Relaxed point defects in Y2ZnTe4 (Pnma)

Each is one defect in a periodic cell, named by the atoms that it adds and removes. Nearby atoms may have rearranged, and its site needn't be the most stable one. Unless it was free, the lattice is the bulk crystal's, which may come from another functional.

Y in place of one Zn atom (Te32Y17Zn7, charge +1), loosely relaxed in r2SCAN+rVV10:
56
Lattice="0 8.7241 -7.0865 0 8.7241 7.0865 15.1095 0 0" pbc="T T T"
Te 2.585 8.646 -5.553
Te 13.744 6.66 -5.386
Te 10.077 8.76 -5.291
Te 6.228 6.537 -5.232
Y 1.325 10.903 -4.202
Y 7.543 8.734 -3.557
Y 11.404 10.906 -3.564
Y 7.593 4.388 -3.523
Y 3.706 6.578 -3.515
Zn 13.765 6.605 -2.778
Te 8.878 10.905 -1.873
Te 5.05 4.447 -1.811
Te 12.537 4.442 -1.815
Te 1.147 6.651 -1.825
Te 5.009 8.733 -1.784
Te 5.01 13.068 -1.786
Te 1.147 15.157 -1.823
Te 1.363 2.18 -1.73
Te 8.704 6.582 -1.735
Te 12.597 8.737 -1.704
Te 12.593 13.078 -1.704
Te 8.705 15.23 -1.731
Te 1.323 10.903 -1.331
Zn 6.235 6.595 -0.749
Zn 6.235 15.202 -0.749
Y 15.082 4.407 -0.182
Y 3.969 2.178 -0.123
Y 11.217 6.552 -0.034
Y 11.216 15.262 -0.03
Y 15.051 8.665 0.17
Y 3.959 10.901 0.175
Y 15.052 13.141 0.169
Zn 8.914 10.908 0.726
Zn 8.878 2.191 0.776
Te 2.593 4.435 1.536
Te 13.821 2.182 1.588
Te 6.382 2.184 1.729
Te 13.743 6.421 1.699
Te 10.082 4.335 1.8
Te 2.54 8.723 1.799
Te 10.091 8.761 1.779
Te 6.468 10.905 1.793
Te 2.544 13.075 1.801
Te 10.086 13.054 1.782
Te 6.228 6.548 1.855
Te 13.937 10.903 1.886
Zn 1.345 10.898 2.768
Y 7.546 4.353 3.531
Y 11.377 10.908 3.515
Y 3.708 6.505 3.576
Y 7.595 8.697 3.563
Zn 13.767 6.482 4.306
Te 5.05 8.633 5.278
Te 12.536 8.642 5.266
Te 8.88 10.905 5.255
Y 15.074 8.68 6.904

Zn in place of one Te atom (Te31Y16Zn9, charge +2), relaxed in r2SCAN+rVV10:
56
Lattice="0 8.7241 -7.0865 0 8.7241 7.0865 15.1095 0 0" pbc="T T T"
Y 0.001 8.719 -7.052
Te 10.014 8.749 -5.29
Te 2.603 8.819 -5.31
Te 13.943 10.902 -5.267
Te 6.181 6.625 -5.22
Zn 1.288 10.904 -4.266
Zn 5.315 10.914 -4.242
Y 3.633 6.512 -3.501
Y 11.428 10.907 -3.544
Y 7.582 8.64 -3.433
Y 7.585 13.169 -3.434
Zn 13.773 6.506 -2.775
Te 8.847 10.904 -1.888
Te 5.06 4.408 -1.772
Te 1.14 6.53 -1.787
Te 4.995 8.726 -1.814
Te 12.569 8.674 -1.774
Te 5.006 13.084 -1.807
Te 12.568 13.139 -1.776
Te 1.283 2.181 -1.697
Te 12.571 4.368 -1.721
Te 8.708 6.502 -1.725
Te 1.334 10.905 -1.673
Te 8.706 15.31 -1.724
Zn 6.234 6.565 -0.744
Zn 6.234 15.254 -0.738
Y 3.789 2.183 -0.101
Y 15.106 4.366 0.033
Y 11.278 6.555 -0.024
Y 15.091 8.723 -0.008
Y 15.091 13.086 -0.009
Y 11.28 15.257 -0.023
Y 3.818 10.902 0.082
Zn 9.569 2.181 0.486
Zn 8.882 10.905 0.729
Te 13.782 6.549 1.705
Te 6.396 10.907 1.705
Te 13.785 15.26 1.707
Te 2.597 4.27 1.772
Te 10.013 4.339 1.793
Te 2.505 8.744 1.76
Te 10.081 8.76 1.764
Te 13.944 10.904 1.788
Te 2.507 13.057 1.761
Te 10.073 13.054 1.762
Te 6.183 6.457 1.859
Zn 1.303 10.898 2.773
Y 7.533 8.708 3.458
Y 11.429 10.907 3.493
Y 7.533 13.101 3.462
Y 3.639 6.566 3.587
Zn 13.776 6.584 4.311
Te 8.817 10.902 5.16
Te 1.143 6.555 5.302
Te 5.051 8.68 5.305
Te 12.577 8.721 5.367

Zn in place of one Te atom (Te31Y16Zn9, charge +4), loosely relaxed in r2SCAN+rVV10:
56
Lattice="0 8.7241 -7.0865 0 8.7241 7.0865 15.1095 0 0" pbc="T T T"
Te 13.811 6.606 -5.358
Te 10.097 8.741 -5.253
Te 13.969 10.809 -5.256
Te 6.429 10.903 -5.273
Te 6.08 6.556 -5.132
Zn 0.945 11.451 -3.94
Y 7.564 8.71 -3.513
Y 11.401 10.883 -3.505
Y 7.67 13.082 -3.49
Y 3.747 6.301 -3.222
Zn 13.766 6.554 -2.735
Te 4.965 8.67 -1.78
Te 8.887 10.87 -1.81
Te 5.069 12.971 -1.779
Te 12.596 4.39 -1.723
Te 1.147 6.542 -1.725
Te 8.762 6.571 -1.749
Te 12.573 8.681 -1.704
Te 12.658 13.092 -1.688
Te 1.384 2.215 -1.567
Te 5.274 4.383 -1.637
Te 8.634 15.308 -1.626
Te 1.38 10.873 -1.525
Zn 6.364 6.702 -0.69
Zn 6.245 14.983 -0.595
Y 4.118 2.268 -0.019
Y 11.215 6.53 0.014
Y 15.013 8.7 0.048
Y 11.199 15.227 0.026
Y 15.012 4.412 0.083
Y 3.965 10.87 0.132
Y 15.088 13.055 0.169
Zn 8.933 2.16 0.798
Zn 8.887 10.835 0.775
Te 2.547 4.172 1.746
Te 10.137 4.303 1.831
Te 13.76 6.534 1.756
Te 10.117 8.741 1.845
Te 6.43 10.906 1.823
Te 2.589 13.04 1.827
Te 10.126 13.002 1.752
Te 6.314 6.536 1.893
Te 2.525 8.671 1.852
Te 13.967 10.871 1.913
Zn 1.298 10.985 2.812
Y 3.84 6.267 3.506
Y 7.68 13.116 3.505
Y 7.622 8.741 3.565
Y 11.38 10.944 3.556
Zn 13.761 6.505 4.336
Zn 2.466 8.818 4.526
Te 1.211 6.556 5.306
Te 12.446 8.621 5.28
Te 8.876 10.927 5.277
Te 4.973 8.561 5.423
Y 14.82 8.705 6.933

Zn in place of one Te atom (Te31Y16Zn9, charge -2), loosely relaxed in r2SCAN+rVV10:
56
Lattice="0 8.7241 -7.0865 0 8.7241 7.0865 15.1095 0 0" pbc="T T T"
Y 0.224 8.833 -6.935
Te 10.058 8.748 -5.305
Te 6.339 10.863 -5.311
Te 6.24 6.479 -5.22
Zn 2.651 8.529 -5.053
Zn 1.412 10.693 -4.7
Y 11.422 10.92 -3.607
Y 7.535 8.675 -3.54
Y 3.738 6.31 -3.439
Zn 13.744 6.536 -2.873
Te 1.106 6.574 -1.891
Te 1.326 10.876 -1.87
Te 8.881 10.884 -1.866
Te 12.576 4.402 -1.782
Te 4.987 8.631 -1.844
Te 12.562 8.691 -1.787
Te 5.054 13.073 -1.804
Te 12.587 13.182 -1.826
Te 8.743 15.257 -1.758
Te 1.342 2.189 -1.748
Te 5.13 4.261 -1.682
Te 8.712 6.516 -1.743
Zn 6.231 6.506 -0.751
Zn 6.274 15.206 -0.749
Y 0.042 8.792 -0.07
Y 3.743 10.864 -0.062
Y 0.054 13.034 -0.123
Y 11.339 15.319 -0.059
Y 0.025 4.381 -0.021
Y 11.278 6.543 -0.044
Y 3.709 2.139 0.109
Zn 8.81 2.157 0.749
Zn 8.834 10.88 0.763
Te 13.808 6.595 1.645
Te 13.883 15.264 1.613
Te 13.869 2.262 1.734
Te 2.511 4.42 1.731
Te 2.529 8.732 1.729
Te 6.339 10.886 1.73
Te 13.949 10.931 1.745
Te 2.549 13.032 1.675
Te 10.09 13.041 1.745
Te 10.03 4.33 1.753
Te 10.049 8.718 1.801
Te 6.219 6.558 1.868
Zn 1.326 10.905 2.726
Y 7.548 4.357 3.537
Y 11.444 10.884 3.466
Y 7.572 13.035 3.525
Y 3.699 6.535 3.599
Y 7.508 8.736 3.57
Zn 13.821 6.636 4.273
Te 8.933 10.875 5.222
Te 1.181 6.616 5.301
Te 5.019 8.633 5.396
Te 12.708 8.778 5.388

Zn in place of one Te atom (Te31Y16Zn9, charge +1, atomic moments summing to 0.5 μB), relaxed in r2SCAN+rVV10:
56
Lattice="0 8.7241 -7.0865 0 8.7241 7.0865 15.1095 0 0" pbc="T T T"
Y 15.098 8.727 -7.046
Te 2.516 8.741 -5.321
Te 10.032 8.739 -5.285
Te 13.939 10.902 -5.253
Te 6.188 6.633 -5.229
Zn 5.433 10.922 -4.49
Zn 1.315 10.89 -4.287
Y 3.65 6.514 -3.489
Y 7.554 8.778 -3.484
Y 11.42 10.904 -3.534
Y 7.571 13.042 -3.477
Zn 13.779 6.502 -2.783
Te 5.064 4.407 -1.752
Te 1.137 6.518 -1.784
Te 8.698 6.585 -1.754
Te 12.588 8.678 -1.777
Te 4.983 8.75 -1.839
Te 8.918 10.903 -1.803
Te 4.998 13.056 -1.839
Te 12.584 13.136 -1.777
Te 1.274 2.179 -1.672
Te 12.558 4.376 -1.73
Te 1.337 10.904 -1.677
Te 8.698 15.239 -1.743
Zn 6.231 6.596 -0.763
Zn 6.228 15.223 -0.762
Y 11.258 6.562 -0.05
Y 11.262 15.253 -0.052
Y 3.8 2.181 -0.004
Y 15.098 4.355 0.042
Y 15.104 8.719 -0.007
Y 15.104 13.089 -0.011
Y 3.836 10.904 0.073
Zn 9.497 2.175 0.536
Zn 8.903 10.911 0.799
Te 13.758 6.556 1.697
Te 6.403 10.907 1.743
Te 13.758 15.25 1.696
Te 2.511 4.334 1.776
Te 10.031 4.343 1.796
Te 2.513 8.75 1.766
Te 10.088 8.741 1.796
Te 13.951 10.905 1.788
Te 2.513 13.051 1.765
Te 10.083 13.079 1.796
Te 6.196 6.45 1.854
Zn 1.311 10.897 2.801
Y 7.533 8.68 3.49
Y 11.422 10.91 3.491
Y 7.533 13.134 3.493
Y 3.659 6.562 3.593
Zn 13.784 6.589 4.305
Te 8.816 10.905 5.18
Te 1.144 6.565 5.3
Te 5.052 8.682 5.324
Te 12.563 8.716 5.356

Zn in place of one Te atom (Te31Y16Zn9, charge +3, atomic moments summing to 0.6 μB), loosely relaxed in r2SCAN+rVV10:
56
Lattice="0 8.7241 -7.0865 0 8.7241 7.0865 15.1095 0 0" pbc="T T T"
Te 13.8 6.589 -5.352
Te 10.095 8.726 -5.256
Te 13.958 10.824 -5.271
Te 6.436 10.894 -5.274
Te 6.11 6.542 -5.121
Zn 0.917 11.527 -3.945
Y 7.564 8.707 -3.502
Y 11.392 10.87 -3.513
Y 7.633 13.083 -3.492
Y 3.754 6.298 -3.241
Zn 13.768 6.544 -2.733
Te 4.968 8.666 -1.787
Te 8.883 10.876 -1.808
Te 5.05 13.025 -1.785
Te 1.162 15.256 -1.754
Te 12.598 4.382 -1.715
Te 1.149 6.549 -1.739
Te 8.768 6.558 -1.747
Te 12.577 8.674 -1.698
Te 12.625 13.051 -1.675
Te 1.393 2.168 -1.583
Te 5.267 4.383 -1.63
Te 1.367 10.878 -1.553
Te 8.672 15.279 -1.648
Zn 6.365 6.699 -0.685
Zn 6.272 15.014 -0.599
Y 4.096 2.28 0.013
Y 11.225 6.526 0.023
Y 11.205 15.211 0.019
Y 15.049 4.399 0.065
Y 15.035 8.714 0.061
Y 3.953 10.899 0.096
Y 15.096 13.061 0.148
Zn 8.937 2.155 0.798
Zn 8.878 10.825 0.783
Te 2.553 4.22 1.761
Te 10.125 4.302 1.837
Te 13.776 6.516 1.757
Te 2.535 8.71 1.762
Te 6.417 10.896 1.824
Te 2.574 13.04 1.832
Te 10.114 13 1.759
Te 6.33 6.556 1.893
Te 10.106 8.734 1.853
Te 13.946 10.881 1.901
Zn 1.293 10.948 2.787
Y 3.807 6.401 3.521
Y 11.376 10.935 3.55
Y 7.67 13.097 3.512
Y 7.592 8.735 3.597
Zn 13.738 6.461 4.35
Zn 2.537 8.785 4.518
Te 12.442 8.605 5.276
Te 8.893 10.928 5.281
Te 5.068 8.589 5.517
Y 14.822 8.68 6.938

Zn in place of one Te atom (Te31Y16Zn9, charge -1, atomic moments summing to 0.5 μB), loosely relaxed in r2SCAN+rVV10:
56
Lattice="0 8.7241 -7.0865 0 8.7241 7.0865 15.1095 0 0" pbc="T T T"
Y 0.263 8.836 -6.929
Te 10.071 8.753 -5.307
Te 6.332 10.856 -5.325
Te 6.228 6.487 -5.215
Zn 2.609 8.523 -5.009
Zn 1.445 10.75 -4.649
Y 11.432 10.92 -3.611
Y 7.541 13.06 -3.555
Y 7.541 8.687 -3.544
Y 3.735 6.293 -3.445
Zn 13.746 6.539 -2.876
Te 1.119 6.563 -1.895
Te 8.893 10.886 -1.883
Te 12.568 4.417 -1.788
Te 4.986 8.601 -1.83
Te 12.566 8.687 -1.801
Te 1.349 10.892 -1.838
Te 5.028 13.097 -1.81
Te 12.584 13.193 -1.838
Te 1.326 2.227 -1.74
Te 5.109 4.232 -1.69
Te 8.703 6.517 -1.737
Te 8.713 15.241 -1.738
Zn 6.218 6.478 -0.751
Zn 6.227 15.23 -0.748
Y 0.023 8.763 -0.089
Y 0.032 13.069 -0.128
Y 11.3 15.318 -0.066
Y 0.003 4.394 -0.024
Y 11.252 6.549 -0.041
Y 3.819 10.853 -0.042
Y 3.66 2.062 0.174
Zn 8.807 2.149 0.739
Zn 8.877 10.893 0.734
Te 13.79 6.597 1.64
Te 13.866 15.285 1.615
Te 10.029 4.311 1.742
Te 2.508 4.449 1.694
Te 2.504 8.744 1.726
Te 6.39 10.877 1.709
Te 13.952 10.926 1.723
Te 2.527 13.021 1.668
Te 13.903 2.248 1.756
Te 10.077 8.746 1.796
Te 10.116 13.03 1.766
Te 6.233 6.542 1.871
Zn 1.316 10.906 2.741
Y 11.465 10.869 3.509
Y 7.575 13.038 3.532
Y 3.69 6.543 3.566
Y 7.527 8.719 3.565
Zn 13.847 6.635 4.261
Te 8.923 10.873 5.214
Te 1.192 6.626 5.295
Te 5.015 8.664 5.352
Te 12.743 8.765 5.394

Zn in place of one Y atom (Te32Y15Zn9, charge -1), relaxed in r2SCAN+rVV10:
56
Lattice="0 8.7241 -7.0865 0 8.7241 7.0865 15.1095 0 0" pbc="T T T"
Te 2.623 8.835 -5.373
Te 10.066 8.776 -5.335
Te 13.978 10.907 -5.282
Te 6.223 6.54 -5.249
Zn 1.368 10.917 -4.297
Y 7.509 8.77 -3.612
Y 11.419 10.906 -3.606
Y 7.488 4.373 -3.494
Y 3.711 6.559 -3.517
Zn 13.782 6.544 -2.811
Te 8.88 10.91 -1.892
Te 4.977 4.357 -1.767
Te 1.149 6.563 -1.825
Te 8.694 6.584 -1.768
Te 5.039 8.695 -1.774
Te 12.581 8.696 -1.761
Te 5.044 13.123 -1.77
Te 12.577 13.119 -1.763
Te 8.7 15.236 -1.772
Te 12.614 4.393 -1.748
Te 1.328 10.907 -1.674
Te 1.524 2.181 -1.59
Zn 6.196 6.479 -0.786
Zn 6.208 15.336 -0.783
Y 0.065 0.011 0.002
Y 0.073 4.355 0.006
Y 11.219 6.549 -0.049
Y 0.003 8.729 0.01
Y 3.866 10.906 0.042
Y 15.108 13.081 0.013
Y 11.22 15.266 -0.047
Zn 3.794 2.12 0.098
Zn 8.775 2.187 0.744
Zn 8.881 10.907 0.73
Te 6.297 2.183 1.654
Te 2.644 4.238 1.691
Te 13.775 6.527 1.664
Te 6.411 10.908 1.728
Te 13.775 15.287 1.665
Te 10.064 4.319 1.753
Te 6.219 6.558 1.838
Te 2.522 8.759 1.768
Te 10.066 8.76 1.796
Te 2.522 13.05 1.768
Te 10.056 13.058 1.793
Te 13.994 10.905 1.86
Zn 1.366 10.904 2.899
Y 7.508 4.325 3.472
Y 11.416 10.911 3.508
Y 3.7 6.517 3.562
Y 7.494 8.722 3.588
Zn 13.781 6.546 4.274
Te 8.891 10.908 5.218
Te 1.147 6.522 5.264
Te 4.976 8.729 5.319
Te 12.615 8.698 5.333

Zn in place of one Y atom (Te32Y15Zn9, charge -2, atomic moments summing to 0.6 μB), relaxed in r2SCAN+rVV10:
56
Lattice="0 8.7241 -7.0865 0 8.7241 7.0865 15.1095 0 0" pbc="T T T"
Te 6.24 6.534 -5.279
Te 2.574 8.809 -5.343
Te 10.091 8.765 -5.331
Te 13.956 10.903 -5.274
Zn 1.349 10.912 -4.292
Y 7.506 8.795 -3.642
Y 11.417 10.904 -3.599
Y 7.471 4.392 -3.48
Y 3.727 6.575 -3.526
Zn 13.799 6.543 -2.808
Te 8.884 10.904 -1.887
Te 4.984 4.397 -1.771
Te 12.599 4.406 -1.752
Te 1.156 6.559 -1.811
Te 8.718 6.611 -1.791
Te 5.044 8.728 -1.789
Te 12.592 8.698 -1.763
Te 5.05 13.083 -1.791
Te 12.591 13.115 -1.763
Te 8.72 15.208 -1.798
Te 1.328 10.907 -1.663
Te 1.463 2.181 -1.593
Zn 6.22 6.517 -0.816
Zn 6.223 15.298 -0.818
Y 0.064 0.017 0.012
Y 0.069 4.346 0.017
Y 11.226 6.552 -0.046
Y 0.005 8.726 0.015
Y 0.006 13.085 0.017
Y 11.227 15.258 -0.049
Zn 3.778 2.149 0.12
Y 3.868 10.906 0.05
Zn 8.879 10.907 0.73
Zn 8.792 2.181 0.765
Te 6.313 2.183 1.643
Te 2.577 4.28 1.741
Te 13.768 6.538 1.669
Te 6.41 10.908 1.74
Te 13.768 15.275 1.667
Te 10.09 4.321 1.756
Te 6.238 6.552 1.813
Te 2.52 8.763 1.777
Te 10.061 8.764 1.797
Te 13.98 10.906 1.85
Te 2.524 13.046 1.776
Te 10.05 13.057 1.794
Zn 1.352 10.903 2.905
Y 7.514 4.291 3.446
Y 11.406 10.913 3.516
Y 3.722 6.51 3.56
Y 7.478 8.704 3.597
Zn 13.795 6.551 4.28
Te 8.889 10.908 5.228
Te 1.155 6.528 5.277
Te 4.985 8.695 5.311
Te 12.6 8.689 5.331
